Relaxed structures: Fm-3m ZrN(100) on Pm-3m SrTl(100)

8 cells of ZrN(100) on 5 of SrTl(100), with [010] along [012]; the film is strained by −1.6% and −1.6% in the plane and +0.7% along its normal. The learned potential PET-MAD placed the film on the substrate, for up to three pairs of terminations. DFT then relaxed up to 6 Å on each side of the interface, with the rest of the substrate held and the rest of the film rigid, and the same atoms of each slab alone.

The interface (48 N, 15 Sr, 15 Tl and 48 Zr atoms), relaxed in r2SCAN+rVV10:
126
Lattice="4.033 8.0661 0 -8.0661 4.033 0 0 0 38.4" pbc="T T F"
Sr -8.064 4.031 7.125
Sr -4.031 4.031 7.125
Sr 0.002 4.031 7.125
Sr -4.031 8.064 7.125
Sr 0.002 8.064 7.125
Tl -2.015 2.018 8.961
Tl -6.048 6.052 8.961
Tl -2.015 6.052 8.961
Tl 2.018 6.052 8.961
Tl -2.015 10.085 8.961
Sr 0 0 11.094
Sr -4.033 4.033 11.094
Sr 0 4.033 11.094
Sr -4.033 8.066 11.094
Sr 0 8.066 11.094
Tl 2.018 6.066 13.01
Tl -1.983 10.22 13.111
Tl -1.942 2.041 13.15
Tl -2.071 5.933 13.155
Tl -6.102 6.033 13.214
Sr 0.057 7.958 14.811
Sr -4.067 8.264 14.834
Sr -4.028 3.96 15.206
Sr -0.09 3.999 15.31
Sr -7.992 4.059 15.352
Tl -2.158 6.275 16.697
Tl -5.714 6.308 16.773
Tl -1.899 9.605 16.868
Tl 1.988 6.137 16.977
Tl -2.446 1.749 17.056
Zr 0.04 7.627 19.517
Zr -3.954 9.682 19.544
Zr -0.949 0.597 19.589
Zr -4.973 2.622 19.578
Zr -1.955 3.641 19.573
Zr 1.085 4.603 19.57
Zr -6.003 5.623 19.625
Zr -2.995 6.642 19.564
N -2.993 1.585 19.742
N 0.052 2.624 19.72
N -7.015 3.636 19.707
N -3.976 4.614 19.711
N -0.934 5.619 19.727
N 2.076 6.659 19.731
N -4.962 7.668 19.725
N -1.955 8.64 19.736
N -0.953 0.602 21.841
N -4.99 2.612 21.844
N -1.961 3.615 21.836
N 1.075 4.626 21.841
N -2.967 6.636 21.847
N 0.056 7.646 21.824
N -3.973 9.673 21.83
N -5.99 5.639 21.87
Zr -2.975 1.595 21.96
Zr 0.054 2.619 21.972
Zr -7.005 3.617 21.976
Zr -3.973 4.625 21.976
Zr -0.947 5.638 21.963
Zr 2.072 6.641 21.953
Zr -4.973 7.661 21.971
Zr -1.958 8.654 21.962
Zr -0.951 0.594 24.265
N -2.968 1.602 24.265
Zr -4.984 2.61 24.265
N 0.057 2.61 24.265
N -7.001 3.618 24.265
Zr -1.959 3.618 24.265
N -3.976 4.627 24.265
Zr 1.065 4.627 24.265
Zr -5.992 5.635 24.265
N -0.951 5.635 24.265
Zr -2.968 6.643 24.265
N 2.074 6.643 24.265
N -4.984 7.652 24.265
Zr 0.057 7.652 24.265
N -1.959 8.66 24.265
Zr -3.976 9.668 24.265
N -0.951 0.594 26.572
Zr -2.968 1.602 26.572
N -4.984 2.61 26.572
Zr 0.057 2.61 26.572
Zr -7.001 3.618 26.572
N -1.959 3.618 26.572
Zr -3.976 4.627 26.572
N 1.065 4.627 26.572
N -5.992 5.635 26.572
Zr -0.951 5.635 26.572
N -2.968 6.643 26.572
Zr 2.074 6.643 26.572
Zr -4.984 7.652 26.572
N 0.057 7.652 26.572
Zr -1.959 8.66 26.572
N -3.976 9.668 26.572
Zr -0.953 0.592 28.858
N -2.967 1.601 28.89
Zr -4.986 2.609 28.858
N 0.057 2.609 28.89
N -7.001 3.618 28.89
Zr -1.961 3.617 28.858
N -3.976 4.626 28.89
Zr 1.064 4.625 28.858
Zr -5.994 5.633 28.858
N -0.951 5.634 28.89
Zr -2.969 6.642 28.858
N 2.074 6.642 28.89
N -4.984 7.651 28.89
Zr 0.056 7.65 28.858
N -1.959 8.659 28.89
Zr -3.978 9.666 28.858
Zr -2.967 1.603 31.056
Zr 0.057 2.611 31.056
Zr -7 3.619 31.056
Zr -3.976 4.627 31.056
Zr -0.951 5.636 31.056
Zr 2.074 6.644 31.056
Zr -4.984 7.652 31.056
Zr -1.959 8.66 31.056
N -0.949 0.595 31.274
N -4.982 2.612 31.274
N -1.958 3.62 31.274
N 1.067 4.628 31.274
N -5.991 5.637 31.274
N -2.966 6.645 31.274
N 0.059 7.653 31.274
N -3.974 9.67 31.274

The strained slab of Fm-3m ZrN(100) alone (48 N and 48 Zr atoms), relaxed in r2SCAN+rVV10:
96
Lattice="4.033 8.0661 0 -8.0661 4.033 0 0 0 25.6" pbc="T T F"
N -2.955 1.632 6.985
N 0.07 2.641 6.985
N -6.987 3.649 6.985
N -3.963 4.657 6.985
N -0.938 5.666 6.985
N 2.087 6.674 6.985
N -4.971 7.682 6.985
N -1.946 8.69 6.985
Zr -0.938 0.624 7.156
Zr -4.971 2.641 7.156
Zr -1.946 3.649 7.156
Zr 1.079 4.657 7.156
Zr -5.979 5.665 7.156
Zr -2.955 6.674 7.156
Zr 0.07 7.682 7.156
Zr -3.963 9.699 7.156
N -0.938 0.624 9.336
N -4.971 2.641 9.336
N -1.946 3.649 9.336
N 1.079 4.657 9.336
N -5.979 5.665 9.335
N -2.955 6.674 9.336
N 0.07 7.682 9.336
N -3.963 9.699 9.336
Zr -2.954 1.633 9.381
Zr 0.07 2.641 9.382
Zr -6.988 3.649 9.382
Zr -3.962 4.657 9.382
Zr -0.938 5.665 9.382
Zr 2.087 6.674 9.381
Zr -4.971 7.682 9.382
Zr -1.946 8.69 9.382
Zr -0.938 0.624 11.647
N -2.955 1.632 11.647
Zr -4.971 2.641 11.647
N 0.07 2.641 11.647
N -6.988 3.649 11.647
Zr -1.946 3.649 11.647
N -3.963 4.657 11.647
Zr 1.078 4.657 11.647
Zr -5.979 5.665 11.647
N -0.938 5.665 11.647
Zr -2.955 6.674 11.647
N 2.087 6.674 11.647
N -4.971 7.682 11.647
Zr 0.07 7.682 11.647
N -1.946 8.69 11.647
Zr -3.963 9.698 11.647
N -0.938 0.624 13.953
Zr -2.955 1.632 13.953
N -4.971 2.641 13.953
Zr 0.07 2.641 13.953
Zr -6.988 3.649 13.953
N -1.946 3.649 13.953
Zr -3.963 4.657 13.953
N 1.078 4.657 13.953
N -5.979 5.665 13.953
Zr -0.938 5.665 13.953
N -2.955 6.674 13.953
Zr 2.087 6.674 13.953
Zr -4.971 7.682 13.953
N 0.07 7.682 13.953
Zr -1.946 8.69 13.953
N -3.963 9.698 13.953
Zr -0.94 0.623 16.24
Zr -4.973 2.639 16.24
Zr -1.948 3.647 16.24
Zr 1.077 4.656 16.24
Zr -5.981 5.664 16.24
Zr -2.956 6.672 16.24
Zr 0.069 7.68 16.24
Zr -3.964 9.697 16.24
N -2.954 1.631 16.272
N 0.07 2.64 16.272
N -6.987 3.648 16.272
N -3.963 4.656 16.272
N -0.938 5.665 16.272
N 2.087 6.673 16.272
N -4.971 7.681 16.272
N -1.946 8.689 16.272
Zr -2.954 1.633 18.438
Zr 0.07 2.641 18.438
Zr -6.987 3.65 18.438
Zr -3.963 4.658 18.438
Zr -0.938 5.666 18.438
Zr 2.087 6.674 18.438
Zr -4.971 7.683 18.438
Zr -1.946 8.691 18.438
N -0.936 0.626 18.655
N -4.969 2.642 18.655
N -1.944 3.651 18.655
N 1.08 4.659 18.655
N -5.978 5.667 18.655
N -2.953 6.675 18.655
N 0.072 7.684 18.655
N -3.961 9.7 18.655

The interface (48 N, 15 Sr, 15 Tl and 48 Zr atoms), relaxed in r2SCAN+rVV10:
126
Lattice="4.033 8.0661 0 -8.0661 4.033 0 0 0 38.4" pbc="T T F"
Tl -2.008 2.014 6.972
Tl -6.041 6.046 6.972
Tl -2.008 6.046 6.972
Tl 2.025 6.047 6.972
Tl -2.008 10.08 6.972
Sr -8.06 4.034 8.93
Sr -4.027 4.034 8.93
Sr 0.006 4.034 8.93
Sr -4.027 8.067 8.93
Sr 0.006 8.067 8.93
Tl -2.012 2.018 10.884
Tl -6.045 6.051 10.884
Tl -2.012 6.051 10.884
Tl 2.021 6.051 10.884
Tl -2.012 10.084 10.884
Sr -0.009 4.081 12.833
Sr 0.055 8.072 12.841
Sr -4.034 4.063 12.92
Sr -4.086 8.05 12.855
Sr -4.016 12.04 12.862
Tl -1.876 1.981 14.796
Tl -2.038 9.923 14.827
Tl -6.248 6.138 14.92
Tl -1.924 6.225 14.88
Tl 1.942 5.998 15.037
Sr -4.134 4.08 16.736
Sr -4.095 7.884 16.732
Sr -0.314 4.105 16.766
Sr 0.188 8.374 16.78
Sr -3.851 11.889 16.752
N -4.279 4.091 19.712
N 0.707 9.101 19.716
N -3.306 11.202 19.718
N -0.237 2.087 19.789
Zr -2.256 3.038 19.786
N -1.228 5.053 19.758
Zr -6.29 5.163 19.785
Zr -3.225 6.104 19.806
N -5.249 7.15 19.761
N -2.284 8.126 19.779
Zr -1.312 10.137 19.761
Zr 0.804 4.114 19.947
N 1.753 6.115 19.903
Zr -0.253 7.066 19.912
Zr 2.729 8.117 19.884
Zr -4.32 9.182 19.903
N -2.262 3.069 22.01
N -6.303 5.122 22.008
N -3.261 6.113 22.019
N -1.28 10.139 21.994
Zr -4.292 4.081 22.09
N 0.766 4.096 22.095
Zr -1.305 5.069 22.133
Zr -5.256 7.08 22.134
N -0.26 7.107 22.075
N 2.76 8.132 22.058
N -4.29 9.148 22.071
Zr 0.72 9.175 22.11
Zr -3.238 11.184 22.108
Zr -0.255 2.064 22.161
Zr 1.77 6.13 22.192
Zr -2.272 8.142 22.156
N -0.255 2.079 24.414
Zr -2.271 3.087 24.414
N -4.288 4.096 24.414
Zr 0.754 4.096 24.414
Zr -6.304 5.104 24.414
N -1.263 5.104 24.414
Zr -3.279 6.112 24.414
N 1.762 6.112 24.414
N -5.296 7.12 24.414
Zr -0.254 7.12 24.414
N -2.271 8.129 24.414
Zr 2.77 8.129 24.414
Zr -4.287 9.137 24.414
N 0.754 9.137 24.414
Zr -1.263 10.145 24.414
N -3.279 11.154 24.414
Zr -0.255 2.079 26.72
N -2.271 3.087 26.72
Zr -4.288 4.096 26.72
N 0.754 4.096 26.72
N -6.304 5.104 26.72
Zr -1.263 5.104 26.72
N -3.279 6.112 26.72
Zr 1.762 6.112 26.72
Zr -5.296 7.12 26.72
N -0.254 7.12 26.72
Zr -2.271 8.129 26.72
N 2.77 8.129 26.72
N -4.287 9.137 26.72
Zr 0.754 9.137 26.72
N -1.263 10.145 26.72
Zr -3.279 11.154 26.72
N -0.254 2.078 29.039
Zr -2.273 3.086 29.006
N -4.287 4.095 29.039
Zr 0.752 4.094 29.006
Zr -6.306 5.103 29.006
N -1.262 5.103 29.039
Zr -3.281 6.111 29.006
N 1.762 6.111 29.039
N -5.296 7.12 29.039
Zr -0.256 7.119 29.006
N -2.271 8.128 29.039
Zr 2.769 8.127 29.006
Zr -4.289 9.136 29.006
N 0.754 9.136 29.039
Zr -1.264 10.144 29.006
N -3.279 11.153 29.039
Zr -0.254 2.08 31.204
Zr -4.287 4.096 31.204
Zr -1.262 5.105 31.204
Zr 1.762 6.113 31.204
Zr -5.296 7.121 31.204
Zr -2.271 8.129 31.204
Zr 0.754 9.138 31.204
Zr -3.279 11.154 31.204
N -2.269 3.089 31.422
N 0.756 4.097 31.422
N -6.302 5.106 31.422
N -3.277 6.114 31.422
N -0.253 7.122 31.422
N 2.772 8.13 31.422
N -4.286 9.139 31.422
N -1.261 10.147 31.422
